Relaxed structures from a DFT study of NH3 adsorbed on bare tetragonal SrTiO3(001), TiO2-ended

They can include metastable forms and reference structures, such as a clean host or a free molecule. Learned potentials proposed many of the starting structures, and made any amorphous part.

A slab (H3NO64Sr16Ti24), relaxed in r2SCAN+rVV10 with the first 40 atoms held:
108
Lattice="11.0046 0 0 0 11.0046 0 0 0 25" pbc="T T F"
O 1.368 1.44 5.019
O 4.113 1.425 5.011
O 6.871 1.44 5.019
O 9.615 1.425 5.011
O 1.376 4.192 5.007
O 4.133 4.176 5
O 6.878 4.192 5.007
O 9.636 4.176 5
O 1.368 6.943 5.019
O 4.113 6.928 5.011
O 6.871 6.943 5.019
O 9.615 6.928 5.011
O 1.376 9.694 5.007
O 4.133 9.679 5
O 6.878 9.694 5.007
O 9.636 9.679 5
Ti 2.747 2.672 5.094
Ti 8.249 2.672 5.094
Ti 5.495 5.42 5.092
Ti 10.997 5.42 5.092
Ti 2.747 8.175 5.094
Ti 8.249 8.175 5.094
Ti 5.495 10.922 5.092
Ti 10.997 10.922 5.092
Sr -0.001 2.709 6.84
Sr 5.502 2.709 6.84
Sr 2.739 5.46 6.839
Sr 8.241 5.46 6.839
Sr -0.001 8.211 6.84
Sr 5.502 8.211 6.84
Sr 2.739 10.963 6.839
Sr 8.241 10.963 6.839
O 5.492 0.015 6.94
O 10.994 0.015 6.94
O 2.755 2.787 6.94
O 8.258 2.787 6.94
O 5.492 5.518 6.94
O 10.994 5.518 6.94
O 2.755 8.29 6.94
O 8.258 8.29 6.94
O 1.494 1.282 8.887
O 7.004 1.287 8.878
O 4.255 1.525 8.894
O 9.751 1.533 8.898
Ti 2.746 2.672 8.937
Ti 8.246 2.669 8.892
O 1.249 4.042 8.902
O 6.757 4.04 8.9
O 4.006 4.286 8.911
O 9.504 4.284 8.912
Ti 5.478 5.423 8.89
Ti 10.979 5.423 8.889
O 1.496 6.79 8.882
O 7.001 6.792 8.873
O 4.247 7.036 8.892
O 9.751 7.035 8.893
Ti 2.744 8.171 8.892
Ti 8.244 8.178 8.889
O 1.251 9.54 8.895
O 6.758 9.541 8.89
O 4.003 9.783 8.917
O 9.507 9.786 8.912
Ti 5.472 10.931 8.89
Ti 10.986 10.929 8.889
O 5.537 0.011 10.846
O 5.531 5.543 10.844
O 0.015 0.016 10.854
O 2.762 2.752 10.85
O 8.255 2.751 10.854
O 0.011 5.53 10.852
Sr 8.217 5.479 10.938
Sr 5.473 8.239 10.936
Sr 10.979 8.236 10.935
O 2.744 8.255 10.853
O 8.252 8.255 10.85
Sr 8.219 10.984 10.939
Sr 5.453 2.732 10.962
Sr 10.987 2.731 10.951
Sr 2.719 5.46 10.958
Sr 2.721 11 10.963
Ti 8.177 2.742 12.694
Ti 5.431 5.505 12.684
Ti 10.915 5.511 12.69
Ti 2.676 8.242 12.692
Ti 8.17 8.245 12.693
Ti 5.431 10.992 12.686
Ti 10.917 10.983 12.691
O 4.182 1.345 12.77
O 1.409 1.384 12.8
O 6.922 1.388 12.81
O 9.671 1.363 12.795
Ti 2.634 2.743 12.8
O 1.422 4.133 12.788
O 4.201 4.143 12.754
O 6.937 4.135 12.794
O 9.688 4.123 12.78
O 1.416 6.884 12.805
O 4.166 6.876 12.792
O 6.923 6.891 12.799
O 9.666 6.872 12.792
O 1.432 9.638 12.8
O 4.187 9.618 12.773
O 6.941 9.635 12.791
O 9.686 9.617 12.776
N 3.053 2.765 14.974
H 4.067 2.781 15.007
H 2.696 3.59 15.44
H 2.721 1.937 15.452

A slab (H3NO64Sr16Ti24), relaxed in r2SCAN+rVV10 with the first 40 atoms held:
108
Lattice="11.0046 0 0 0 11.0046 0 0 0 25" pbc="T T F"
O 1.368 1.44 5.019
O 4.113 1.425 5.011
O 6.871 1.44 5.019
O 9.615 1.425 5.011
O 1.376 4.192 5.007
O 4.133 4.176 5
O 6.878 4.192 5.007
O 9.636 4.176 5
O 1.368 6.943 5.019
O 4.113 6.928 5.011
O 6.871 6.943 5.019
O 9.615 6.928 5.011
O 1.376 9.694 5.007
O 4.133 9.679 5
O 6.878 9.694 5.007
O 9.636 9.679 5
Ti 2.747 2.672 5.094
Ti 8.249 2.672 5.094
Ti 5.495 5.42 5.092
Ti 10.997 5.42 5.092
Ti 2.747 8.175 5.094
Ti 8.249 8.175 5.094
Ti 5.495 10.922 5.092
Ti 10.997 10.922 5.092
Sr -0.001 2.709 6.84
Sr 5.502 2.709 6.84
Sr 2.739 5.46 6.839
Sr 8.241 5.46 6.839
Sr -0.001 8.211 6.84
Sr 5.502 8.211 6.84
Sr 2.739 10.963 6.839
Sr 8.241 10.963 6.839
O 5.492 0.015 6.94
O 10.994 0.015 6.94
O 2.755 2.787 6.94
O 8.258 2.787 6.94
O 5.492 5.518 6.94
O 10.994 5.518 6.94
O 2.755 8.29 6.94
O 8.258 8.29 6.94
O 1.494 1.282 8.887
O 7.004 1.286 8.878
O 4.255 1.524 8.893
O 9.751 1.532 8.897
Ti 2.745 2.672 8.937
Ti 8.246 2.669 8.892
O 1.25 4.042 8.902
O 6.757 4.04 8.9
O 4.007 4.285 8.911
O 9.504 4.284 8.912
Ti 5.478 5.423 8.89
Ti 10.979 5.424 8.889
O 1.496 6.79 8.882
O 7.001 6.792 8.873
O 4.247 7.036 8.891
O 9.751 7.035 8.893
Ti 2.744 8.171 8.892
Ti 8.244 8.178 8.889
O 1.251 9.54 8.896
O 6.758 9.541 8.89
O 4.004 9.783 8.917
O 9.507 9.786 8.912
Ti 5.471 10.932 8.89
Ti 10.986 10.929 8.889
O 5.538 0.011 10.846
O 5.53 5.544 10.843
O 0.014 0.016 10.854
O 2.763 2.751 10.85
O 8.255 2.75 10.854
O 0.011 5.53 10.852
Sr 8.217 5.479 10.939
Sr 5.473 8.239 10.936
Sr 10.979 8.236 10.935
O 2.745 8.254 10.853
O 8.252 8.254 10.85
Sr 8.219 10.984 10.939
Sr 5.453 2.732 10.962
Sr 10.987 2.732 10.951
Sr 2.719 5.46 10.957
Sr 2.72 10.999 10.962
Ti 8.177 2.742 12.694
Ti 5.431 5.505 12.684
Ti 10.915 5.511 12.69
Ti 2.676 8.242 12.692
Ti 8.17 8.245 12.693
Ti 5.431 10.992 12.687
Ti 10.917 10.983 12.691
O 4.182 1.345 12.77
O 1.409 1.383 12.8
O 6.923 1.387 12.81
O 9.671 1.362 12.795
Ti 2.635 2.742 12.8
O 1.422 4.132 12.788
O 4.201 4.142 12.753
O 6.937 4.135 12.793
O 9.689 4.123 12.78
O 1.416 6.884 12.805
O 4.166 6.875 12.793
O 6.923 6.891 12.799
O 9.667 6.872 12.792
O 1.432 9.637 12.799
O 4.187 9.617 12.773
O 6.941 9.634 12.791
O 9.686 9.617 12.776
N 3.05 2.761 14.975
H 4.063 2.803 15.011
H 2.739 1.918 15.442
H 2.668 3.57 15.449

A slab (H3NO64Sr16Ti24), relaxed in r2SCAN+rVV10 with the first 40 atoms held:
108
Lattice="11.0046 0 0 0 11.0046 0 0 0 25" pbc="T T F"
O 1.368 1.44 5.019
O 4.113 1.425 5.011
O 6.871 1.44 5.019
O 9.615 1.425 5.011
O 1.376 4.192 5.007
O 4.133 4.176 5
O 6.878 4.192 5.007
O 9.636 4.176 5
O 1.368 6.943 5.019
O 4.113 6.928 5.011
O 6.871 6.943 5.019
O 9.615 6.928 5.011
O 1.376 9.694 5.007
O 4.133 9.679 5
O 6.878 9.694 5.007
O 9.636 9.679 5
Ti 2.747 2.672 5.094
Ti 8.249 2.672 5.094
Ti 5.495 5.42 5.092
Ti 10.997 5.42 5.092
Ti 2.747 8.175 5.094
Ti 8.249 8.175 5.094
Ti 5.495 10.922 5.092
Ti 10.997 10.922 5.092
Sr -0.001 2.709 6.84
Sr 5.502 2.709 6.84
Sr 2.739 5.46 6.839
Sr 8.241 5.46 6.839
Sr -0.001 8.211 6.84
Sr 5.502 8.211 6.84
Sr 2.739 10.963 6.839
Sr 8.241 10.963 6.839
O 5.492 0.015 6.94
O 10.994 0.015 6.94
O 2.755 2.787 6.94
O 8.258 2.787 6.94
O 5.492 5.518 6.94
O 10.994 5.518 6.94
O 2.755 8.29 6.94
O 8.258 8.29 6.94
O 1.494 1.282 8.887
O 7.004 1.286 8.878
O 4.255 1.525 8.894
O 9.751 1.533 8.898
Ti 2.746 2.672 8.937
Ti 8.246 2.669 8.892
O 1.249 4.042 8.902
O 6.756 4.04 8.9
O 4.006 4.286 8.911
O 9.504 4.284 8.912
Ti 5.478 5.423 8.89
Ti 10.979 5.424 8.889
O 1.496 6.79 8.882
O 7.002 6.792 8.874
O 4.247 7.036 8.892
O 9.751 7.035 8.893
Ti 2.744 8.171 8.892
Ti 8.244 8.178 8.889
O 1.251 9.539 8.895
O 6.758 9.54 8.89
O 4.003 9.783 8.917
O 9.507 9.786 8.912
Ti 5.472 10.931 8.89
Ti 10.986 10.929 8.889
O 5.538 0.011 10.845
O 5.531 5.543 10.843
O 0.014 0.015 10.854
O 2.762 2.752 10.85
O 8.255 2.751 10.854
O 0.011 5.53 10.852
Sr 8.217 5.479 10.938
Sr 5.474 8.238 10.936
Sr 10.979 8.235 10.935
O 2.744 8.255 10.853
O 8.252 8.255 10.85
Sr 8.219 10.984 10.939
Sr 5.453 2.732 10.962
Sr 10.987 2.731 10.951
Sr 2.719 5.46 10.958
Sr 2.721 11 10.962
Ti 8.177 2.742 12.694
Ti 5.431 5.505 12.684
Ti 10.915 5.51 12.69
Ti 2.676 8.242 12.692
Ti 8.17 8.245 12.693
Ti 5.431 10.992 12.686
Ti 10.917 10.983 12.691
O 4.182 1.344 12.769
O 1.408 1.384 12.799
O 6.922 1.387 12.81
O 9.67 1.362 12.794
Ti 2.634 2.743 12.8
O 1.423 4.133 12.789
O 4.202 4.142 12.754
O 6.937 4.135 12.794
O 9.689 4.122 12.78
O 1.416 6.885 12.804
O 4.166 6.875 12.792
O 6.923 6.891 12.799
O 9.666 6.871 12.792
O 1.433 9.638 12.8
O 4.187 9.617 12.773
O 6.941 9.635 12.791
O 9.686 9.617 12.776
N 3.056 2.759 14.973
H 4.069 2.784 15.002
H 2.733 1.923 15.444
H 2.691 3.576 15.447
